Relaxed structures from a DFT study of these cases:
- pseudomorphic Ti on Zr(0001)
- Ti (P63/mmc)

They can include metastable forms and reference structures, such as a clean host or a free molecule. Learned potentials proposed many of the starting structures, and made any amorphous part.

Whole layers (TiZr8, net moment 2.2 μB), relaxed in r2SCAN+rVV10 with the first 2 atoms held:
9
Lattice="3.2337 0 0 1.6168 2.8005 0 0 0 40" pbc="T T F"
Zr 0 0 2
Zr 3.234 1.867 4.569
Zr 3.231 0.001 7.172
Zr 3.229 1.869 9.739
Zr 3.227 0.003 12.307
Zr 3.226 1.87 14.88
Zr 3.224 0.004 17.422
Zr 3.223 1.872 20.083
Ti 3.223 0.005 22.337

Whole layers (TiZr8, net moment 2.3 μB), relaxed in r2SCAN+rVV10 with the first 2 atoms held:
9
Lattice="3.2337 0 0 1.6168 2.8005 0 0 0 40" pbc="T T F"
Zr 0 0 2
Zr 3.234 1.867 4.569
Zr 3.233 0 7.171
Zr 3.233 1.867 9.739
Zr 3.232 0.001 12.307
Zr 3.232 1.868 14.872
Zr 3.232 0.002 17.428
Zr 3.232 1.869 20.08
Ti 1.615 0.935 22.343

Whole layers (TiZr8, net moment 0.8 μB), relaxed in PBEsol with the first 2 atoms held:
9
Lattice="3.1849 0 0 1.5924 2.7582 0 0 0 39.3964" pbc="T T F"
Zr 0 0 1.97
Zr 3.185 1.839 4.5
Zr 3.184 0 7.083
Zr 3.183 1.84 9.652
Zr 3.183 0.001 12.205
Zr 3.183 1.84 14.759
Zr 3.182 0.001 17.307
Zr 3.18 1.841 19.935
Ti 3.181 0.002 22.155

Whole layers (TiZr8, net moment 0.8 μB), relaxed in rev-vdW-DF2 with the first 2 atoms held:
9
Lattice="3.2066 0 0 1.6033 2.777 0 0 0 39.6648" pbc="T T F"
Zr 0 0 1.983
Zr 3.207 1.851 4.531
Zr 1.606 2.776 7.129
Zr 3.211 1.849 9.713
Zr 1.61 2.774 12.281
Zr 3.215 1.847 14.851
Zr 1.613 2.772 17.413
Zr 3.217 1.846 20.059
Ti 1.614 2.772 22.291

Whole layers (TiZr8, net moment 1.3 μB), relaxed in RPBE with the first 2 atoms held:
9
Lattice="3.2599 0 0 1.63 2.8232 0 0 0 40.324" pbc="T T F"
Zr 0 0 2.016
Zr 3.26 1.882 4.606
Zr 0 0 7.239
Zr 3.26 1.882 9.846
Zr 0 0 12.447
Zr 3.26 1.882 15.052
Zr 0 0 17.634
Zr 3.26 1.882 20.322
Ti 0 0 22.59

Whole layers (Ti2Zr8, net moment 2.1 μB), relaxed in r2SCAN+rVV10 with the first 2 atoms held:
10
Lattice="3.2337 0 0 1.6168 2.8005 0 0 0 40" pbc="T T F"
Zr 0 0 2
Zr 3.234 1.867 4.569
Zr 3.232 0 7.17
Zr 3.232 1.867 9.742
Zr 3.231 0 12.3
Zr 3.231 1.867 14.879
Zr 4.848 2.8 17.441
Zr 3.232 1.866 19.999
Ti 4.848 2.8 22.479
Ti 1.615 0.933 24.581

Whole layers (Ti2Zr8, net moment 2.5 μB), relaxed in r2SCAN+rVV10 with the first 2 atoms held:
10
Lattice="3.2337 0 0 1.6168 2.8005 0 0 0 40" pbc="T T F"
Zr 0 0 2
Zr 3.234 1.867 4.569
Zr 1.617 2.8 7.17
Zr 3.234 1.866 9.742
Zr 1.618 2.8 12.301
Zr 3.236 1.867 14.876
Zr 0.003 0.001 17.443
Zr 3.238 1.868 19.996
Ti 0.004 0.001 22.396
Ti 3.238 1.868 24.428

Whole layers (Ti2Zr8, net moment 0.7 μB), relaxed in PBEsol with the first 2 atoms held:
10
Lattice="3.1849 0 0 1.5924 2.7582 0 0 0 39.3964" pbc="T T F"
Zr 0 0 1.97
Zr 3.185 1.839 4.5
Zr 0 0 7.084
Zr 3.185 1.839 9.656
Zr 0 0 12.201
Zr 3.185 1.839 14.768
Zr 1.592 2.758 17.317
Zr 3.185 1.838 19.869
Ti 1.593 2.758 22.271
Ti 3.185 1.838 24.288

Whole layers (Ti2Zr8, net moment 0.6 μB), relaxed in rev-vdW-DF2 with the first 2 atoms held:
10
Lattice="3.2066 0 0 1.6033 2.777 0 0 0 39.6648" pbc="T T F"
Zr 0 0 1.983
Zr 3.207 1.851 4.531
Zr 3.205 0.002 7.128
Zr 3.204 1.855 9.716
Zr 3.203 0.005 12.274
Zr 3.202 1.858 14.856
Zr 3.202 0.008 17.42
Zr 3.201 1.86 19.986
Ti 3.201 0.009 22.403
Ti 3.201 1.86 24.424

Whole layers (Ti2Zr8, net moment 1.4 μB), relaxed in RPBE with the first 2 atoms held:
10
Lattice="3.2599 0 0 1.63 2.8232 0 0 0 40.324" pbc="T T F"
Zr 0 0 2.016
Zr 3.26 1.882 4.606
Zr 0 0 7.238
Zr 3.26 1.882 9.849
Zr 0 0 12.442
Zr 3.26 1.882 15.052
Zr 0 0 17.652
Zr 3.26 1.882 20.241
Ti 0 0 22.693
Ti 3.26 1.882 24.764

Whole layers (Ti3Zr8, net moment 3.8 μB), relaxed in r2SCAN+rVV10 with the first 2 atoms held:
11
Lattice="3.2337 0 0 1.6168 2.8005 0 0 0 40" pbc="T T F"
Zr 0 0 2
Zr 3.234 1.867 4.569
Zr 1.617 2.798 7.17
Zr 3.233 1.863 9.74
Zr 1.616 2.795 12.302
Zr 3.231 1.86 14.876
Zr 1.616 2.791 17.432
Zr 3.233 1.857 20.021
Ti 3.204 0.005 22.369
Ti 3.262 1.838 24.513
Ti 2.609 0.348 26.591

Whole layers (Ti3Zr8, net moment 0.6 μB), relaxed in PBEsol with the first 2 atoms held:
11
Lattice="3.1849 0 0 1.5924 2.7582 0 0 0 39.3964" pbc="T T F"
Zr 0 0 1.97
Zr 3.185 1.839 4.5
Zr 1.596 2.757 7.084
Zr 3.188 1.838 9.655
Zr 1.598 2.756 12.202
Zr 3.193 1.836 14.763
Zr 1.6 2.756 17.313
Zr 3.194 1.836 19.89
Ti 1.602 2.755 22.208
Ti 3.196 1.834 24.369
Ti 1.602 2.754 26.377

Whole layers (Ti3Zr8, net moment 0.5 μB), relaxed in rev-vdW-DF2 with the first 2 atoms held:
11
Lattice="3.2066 0 0 1.6033 2.777 0 0 0 39.6648" pbc="T T F"
Zr 0 0 1.983
Zr 3.207 1.851 4.531
Zr 0.001 0.001 7.129
Zr 3.208 1.854 9.715
Zr 3.208 0.003 12.277
Zr 3.208 1.856 14.852
Zr 3.208 0.005 17.417
Zr 3.208 1.857 20.01
Ti 3.208 0.006 22.337
Ti 3.209 1.858 24.507
Ti 3.209 0.007 26.52

Whole layers (Ti3Zr8, net moment 1.5 μB), relaxed in RPBE with the first 2 atoms held:
11
Lattice="3.2599 0 0 1.63 2.8232 0 0 0 40.324" pbc="T T F"
Zr 0 0 2.016
Zr 3.26 1.882 4.606
Zr 1.631 2.823 7.238
Zr 3.26 1.882 9.848
Zr 1.631 2.823 12.444
Zr 3.261 1.882 15.051
Zr 1.631 2.823 17.643
Zr 3.261 1.882 20.273
Ti 1.632 2.823 22.636
Ti 3.262 1.882 24.851
Ti 1.632 2.823 26.912

Whole layers (Ti3Zr8, net moment 2.7 μB), relaxed in r2SCAN+rVV10 with the first 2 atoms held:
11
Lattice="3.2337 0 0 1.6168 2.8005 0 0 0 40" pbc="T T F"
Zr 0 0 2
Zr 3.234 1.867 4.569
Zr 0.001 0 7.17
Zr 3.235 1.867 9.74
Zr 0.002 0 12.302
Zr 3.236 1.867 14.876
Zr 0.002 0 17.43
Zr 3.236 1.867 20.029
Ti 0.003 0 22.355
Ti 3.237 1.867 24.495
Ti 0.003 0.001 26.478

Whole layers (TiZr8, net moment 1.6 μB), relaxed in r2SCAN+rVV10 with the first 2 atoms held:
9
Lattice="3.2337 0 0 1.6168 2.8005 0 0 0 40" pbc="T T F"
Zr 0 0 2
Zr 3.234 1.867 4.569
Zr 0 0 7.17
Zr 3.234 1.867 9.739
Zr 0.001 0 12.302
Zr 3.235 1.867 14.868
Zr 1.618 2.8 17.44
Ti 3.235 1.867 19.832
Zr 1.618 2.8 22.067

Whole layers (TiZr8, net moment 1.8 μB), relaxed in r2SCAN+rVV10 with the first 2 atoms held:
9
Lattice="3.2337 0 0 1.6168 2.8005 0 0 0 40" pbc="T T F"
Zr 0 0 2
Zr 3.234 1.867 4.569
Zr 3.233 0 7.168
Zr 3.232 1.868 9.738
Zr 3.231 0.001 12.305
Zr 3.231 1.868 14.862
Zr 3.23 0.002 17.446
Ti 3.23 1.869 19.873
Zr 1.613 0.935 22.142

Whole layers (TiZr8), relaxed in PBEsol with the first 2 atoms held:
9
Lattice="3.1849 0 0 1.5924 2.7582 0 0 0 39.3964" pbc="T T F"
Zr 0 0 1.97
Zr 3.185 1.839 4.5
Zr 3.184 0.001 7.081
Zr 3.183 1.84 9.652
Zr 3.182 0.002 12.2
Zr 3.181 1.841 14.751
Zr 3.18 0.002 17.312
Ti 3.18 1.841 19.701
Zr 3.18 0.002 21.899

Whole layers (TiZr8), relaxed in rev-vdW-DF2 with the first 2 atoms held:
9
Lattice="3.2066 0 0 1.6033 2.777 0 0 0 39.6648" pbc="T T F"
Zr 0 0 1.983
Zr 3.207 1.851 4.531
Zr 3.205 0.001 7.126
Zr 3.204 1.853 9.712
Zr 3.203 0.002 12.275
Zr 3.202 1.854 14.841
Zr 3.201 0.003 17.417
Ti 3.201 1.855 19.817
Zr 3.201 0.004 22.027

Whole layers (TiZr8, net moment 0.3 μB), relaxed in RPBE with the first 2 atoms held:
9
Lattice="3.2599 0 0 1.63 2.8232 0 0 0 40.324" pbc="T T F"
Zr 0 0 2.016
Zr 3.26 1.882 4.606
Zr 0 0 7.237
Zr 3.261 1.882 9.846
Zr 1.631 2.823 12.444
Zr 3.261 1.881 15.043
Zr 1.631 2.822 17.645
Ti 3.261 1.881 20.09
Zr 1.631 2.822 22.328
